Relaxed surfaces of BaGd12Cu3O23F (P1)

Miller indices refer to the conventional cell with roughly a = 7.1 Å, b = 7.3 Å, c = 11.2 Å, alpha = 90.9°, beta = 90.2°, gamma = 102.5°. A slab's termination, or an adsorbate's site, needn't be the most stable one. Unless it was free, the lattice is the bulk crystal's, which may come from another functional.

A (01-1) slab (2 Ba, 6 Cu, 2 F, 24 Gd and 46 O atoms), relaxed in r2SCAN with the first 38 atoms held:
80
Lattice="7.0033 0 0 1.7701 13.2389 0 0 0 26.9562" pbc="T T F"
O 3.058 5.083 11.04
O 3.616 11.781 11.074
O 5.16 1.466 11.439
O 5.557 7.913 11.378
Gd 1.416 6.387 11.478
Gd 0.356 0.175 11.615
Gd 3.727 9.335 11.742
Gd 2.833 2.899 11.89
Cu 6.154 3.027 11.864
Gd 5.582 12.525 12.089
Gd 4.899 5.916 12.175
O 7.061 4.618 12.258
F 7.821 11.709 12.351
O 2.311 0.795 12.593
Ba 7.311 9.254 12.568
O 3.141 7.241 12.775
O 4.756 3.655 12.87
O 5.251 10.54 12.979
O 6.837 0.436 14.002
O 7.51 7.011 13.977
O 2.186 3.192 14.096
O 2.691 9.874 14.078
O 6.121 12.771 14.46
Gd 7.517 4.669 14.636
O 5.306 5.975 14.591
Gd 8.309 11.566 14.808
Gd 2.005 0.991 14.871
Cu 5.334 1.097 14.875
Gd 2.568 7.673 14.943
Cu 6.087 7.616 15.001
Gd 4.779 10.558 15.129
Gd 4.069 3.989 15.178
O 6.239 2.653 15.32
O 6.925 9.321 15.321
O 2.444 5.52 15.545
O 3.265 12.09 15.68
O 3.927 1.736 15.86
O 4.609 8.316 15.895
O 2.151 10.82 8.045
O 1.449 4.199 8.131
O 2.782 0.537 8.175
O 3.768 7.001 8.217
O 6.007 3.191 8.577
Gd 2.175 8.6 8.645
Gd 1.217 2.085 8.732
O 7.025 9.728 8.811
Cu 6.929 4.841 8.913
Gd 3.57 4.867 8.851
Gd 4.013 11.721 8.927
Cu 7.738 11.448 8.977
Gd 4.743 1.234 9.107
Gd 5.65 7.87 9.142
O 7.754 6.507 9.239
O 8.655 13.185 9.262
O 4.105 9.469 9.49
O 3.18 2.691 9.687
O 5.509 5.518 9.857
O 6.253 12.207 9.862
O 1.865 8.479 10.783
O 0.643 2.352 10.991
O 7.075 4.806 16.915
O 7.765 11.783 17.016
O 1.366 1.207 17.063
O 1.888 7.896 17.124
Gd 6.755 2.575 17.534
O 5.288 10.904 17.513
O 4.117 4.048 17.555
Gd 7.451 9.559 17.601
Gd 2.186 5.359 17.777
Gd 3.066 12.2 17.879
Cu 6.291 12.496 17.924
Gd 3.2 1.992 18.116
Gd 3.774 8.597 18.133
O 5.371 0.896 18.263
O 2.375 10.196 18.601
O 1.521 3.405 18.774
F 6.066 8.178 18.787
O 4.861 13.097 18.87
Ba 5.691 5.57 18.952
O 3.558 6.651 19.03

A (100) slab (2 Ba, 6 Cu, 2 F, 24 Gd and 46 O atoms, net moment 0.1 μB), relaxed in r2SCAN with the first 35 atoms held:
80
Lattice="7.3821 0 0 -0.0729 11.1794 0 0 0 29.4463" pbc="T T F"
O 6.645 1.433 12.238
O 2.665 6.973 12.237
O 2.597 1.401 12.284
Gd 0.871 5.571 12.344
Gd 4.506 5.586 12.324
O 6.403 6.961 12.252
Gd 4.57 0.217 12.351
Gd 2.704 8.496 13.806
Gd 6.413 8.528 13.828
O 4.547 9.695 13.903
Gd 6.452 2.849 14.016
Gd 2.733 2.867 14.001
O 0.87 10.007 14.092
O 4.607 1.587 14.254
O 0.855 4.382 14.298
O 4.504 4.401 14.28
O 0.731 6.992 14.719
O 4.408 7.006 14.727
O 0.938 1.493 14.842
Cu 0.172 11.06 15.464
Cu 0.044 5.435 15.561
Cu 3.713 5.451 15.556
Ba 4.423 10.972 16.004
F 2.849 9.014 16.142
O 6.74 9.439 16.116
O 3.066 3.889 16.317
O 6.718 3.87 16.309
O 6.783 0.922 16.745
O 6.686 6.47 16.914
O 3.006 6.459 16.951
Gd 4.838 7.806 17.08
Gd 1.061 7.956 17.062
O 3.048 1.388 17.231
Gd 1.166 2.542 17.176
Gd 4.85 2.781 17.262
Ba 4.847 0.283 8.102
O 2.554 1.002 8.154
O 6.38 6.556 8.342
Cu 1.401 11.037 8.918
Cu 0.244 5.426 9.039
Cu 5.155 5.423 9.016
F 4.502 9.232 9.183
O 0.83 9.429 9.412
O 4.555 3.83 9.502
O 0.868 3.863 9.594
O 0.73 1.076 9.975
O 4.659 1.243 10.25
O 0.921 6.712 10.167
O 4.452 6.671 10.155
Gd 2.719 2.604 10.287
Gd 2.67 8.132 10.29
Gd 6.413 8.097 10.268
Gd 6.417 2.712 10.458
O 2.706 9.713 11.803
O 6.376 9.721 11.809
O 2.702 4.125 12.032
Gd 0.825 11.089 12.038
O 6.349 4.159 12.096
O 4.748 9.658 18.499
O 1.172 9.669 18.605
O 1.1 4.095 18.832
Gd 6.683 11.015 18.808
O 4.86 4.158 18.879
Gd 2.936 5.417 18.986
O 5.081 1.393 19.135
O 1.221 6.94 19.107
O 4.755 6.919 19.094
O 1 1.35 19.173
Gd 3.004 0.119 19.313
Gd 6.694 5.551 19.407
Gd 1.008 8.584 20.593
Gd 4.928 8.582 20.558
Gd 1.265 2.923 20.749
O 6.643 9.931 20.744
Gd 4.726 2.928 20.771
O 2.984 4.295 20.945
O 2.976 9.498 20.928
O 3.019 1.504 21.088
O 6.686 3.903 21.093
O 6.659 7.166 21.085

A (101) slab (2 Ba, 6 Cu, 2 F, 24 Gd and 46 O atoms), relaxed in r2SCAN with the first 33 atoms held:
80
Lattice="7.3821 0 0 1.4839 13.1771 0 0 0 26.8042" pbc="T T F"
O 6.088 10.147 11.33
O 2.377 12.748 11.827
O 6.107 12.76 11.844
Gd 2.433 7.969 11.895
Gd 4.206 11.162 11.881
Cu 1.601 1.297 11.999
Cu 5.27 1.313 12.003
O 2.287 3.065 12.085
O 5.965 3.073 12.1
Gd 0.588 4.84 12.119
Gd 4.261 4.825 12.084
Gd 7.891 11.323 12.078
Gd 6.054 8.059 12.342
O 6.104 5.799 12.788
O 4.081 9.106 12.898
O 8.129 9.157 12.876
O 2.427 5.969 13.112
O 0.86 1.481 13.692
O 4.563 1.452 13.718
O 4.162 11.563 14.14
O 7.846 11.571 14.206
F 4.406 4.057 14.35
Gd 6.395 2.538 14.527
O 0.915 4.434 14.548
Gd 2.617 2.676 14.589
O 6.091 8.244 14.679
Cu 1.729 6.158 14.83
O 2.422 7.86 15.134
Gd 7.936 9.447 15.13
Gd 4.217 9.471 15.127
Gd 2.355 12.642 15.111
Gd 5.989 12.665 15.101
Ba 5.98 5.803 15.247
O 6.009 5.042 8.105
O 2.353 5.236 8.122
F 5.995 7.69 8.243
O 0.527 1.886 8.407
O 4.201 1.862 8.403
O 2.618 8.338 8.736
Gd 7.846 6.051 8.795
Gd 4.198 6.218 8.816
O 7.62 11.932 9.013
Gd 2.384 3.085 9.12
Gd 6.041 3.061 9.14
Ba 7.416 9.538 9.077
Cu 3.212 9.922 9.211
O 3.961 11.564 9.309
Gd 2.04 13.172 9.448
Gd 5.787 13.147 9.454
O 0.507 4.233 10.003
O 4.19 4.259 9.982
O 2.415 1.09 10.402
O 6.078 1.106 10.408
O 2.294 10.075 10.765
O 7.931 6.979 10.88
O 4.255 6.892 10.99
O 6.404 0.734 15.721
O 2.639 0.747 15.756
O 2.435 10.521 16.089
O 6.038 10.532 16.246
O 0.866 6.352 16.424
O 6.212 3.37 16.688
O 2.774 3.306 16.797
O 4.599 7.759 16.941
Gd 2.54 7.496 17.508
O 5.973 12.809 17.595
Cu 1.639 10.87 17.706
O 2.109 12.619 17.725
Gd 0.851 4.349 17.759
O 8.325 9.115 17.792
Gd 2.653 1.239 17.915
Gd 6.341 1.211 17.885
Cu 5.777 11.073 17.965
Gd 4.499 4.224 18.097
Gd 6.352 7.892 18.139
O 6.354 5.688 18.446
O 2.675 5.562 18.503
O 0.789 2.265 18.581
O 4.499 2.204 18.818
O 5.451 9.705 18.995

A (10-1) slab (2 Ba, 6 Cu, 2 F, 24 Gd and 46 O atoms), relaxed in r2SCAN with the first 34 atoms held:
80
Lattice="7.3821 0 0 -1.6297 13.0217 0 0 0 27.5232" pbc="T T F"
O 6.177 1.414 11.65
O 2.5 1.78 11.647
O -0.979 11.242 11.678
O 2.665 11.245 11.658
Gd 4.334 0.343 12.195
Gd 0.661 0.382 12.198
Cu 1.802 3.395 12.263
Gd 2.722 6.559 12.326
Gd 6.407 6.808 12.273
Gd 0.871 10.108 12.485
Gd 4.506 10.109 12.46
Ba 6.053 3.604 12.769
O 0.958 4.954 12.808
O 4.605 5.606 12.978
O -1.02 8.813 13.024
O 2.678 8.752 13.001
O 0.988 2.357 13.668
O 0.731 12.562 13.762
O 4.408 12.579 13.762
F 4.479 2.009 13.913
O -0.737 6.528 14.564
O 2.597 6.524 14.62
O 4.504 10.126 14.746
O 0.855 10.12 14.771
Gd 0.949 5.113 15.173
Gd 6.467 1.472 15.346
Gd 2.69 1.591 15.251
Gd 4.57 5.552 15.298
Gd -0.93 8.666 15.336
Gd 2.733 8.674 15.313
Cu 0.044 11.678 15.295
Cu 3.713 11.689 15.283
O 6.442 3.76 15.627
O 2.768 3.816 15.722
O 5.856 9.109 8.112
F 4.636 11.87 8.179
O 0.644 3.124 8.721
O 4.287 3.103 8.675
O 2.35 6.54 8.883
O 6.002 6.59 8.855
Gd 2.469 2.004 9.422
Gd 6.15 2.097 9.434
Gd 0.552 5.238 9.437
Gd 4.27 5.217 9.415
Gd -0.965 11.125 9.439
Gd 2.865 11.235 9.445
Cu 1.557 8.11 9.474
Cu 5.236 8.145 9.469
O 1.037 9.965 9.557
O 0.857 0.323 9.816
O 4.219 0.363 9.823
O 4.573 9.803 10.07
O 6.119 4.262 10.398
O 2.446 4.334 10.786
O 4.577 7.224 10.898
O 0.828 7.256 11.003
O 4.569 0.213 15.798
O 0.932 0.27 15.938
O 4.595 7.675 16.292
O 0.973 8.087 16.708
O -0.649 10.708 16.688
O 3.074 10.862 16.803
O 0.978 5.399 17.426
O 2.952 1.617 17.489
O 6.233 1.628 17.494
O 4.503 4.798 17.846
Gd 2.612 3.734 17.939
Gd 4.56 0.046 18.031
Gd 6.583 3.925 18.026
Cu 0.183 7.001 18.024
Gd 4.903 10.207 18.072
Gd 1.167 9.976 18.211
Gd 0.903 0.564 18.322
O -0.714 8.581 18.611
O 1.031 12.108 18.793
O 4.9 12.185 18.842
O 3.141 9.238 18.939
O 0.885 2.742 18.965
Ba 4.457 6.991 19.089
O -0.655 5.959 19.214
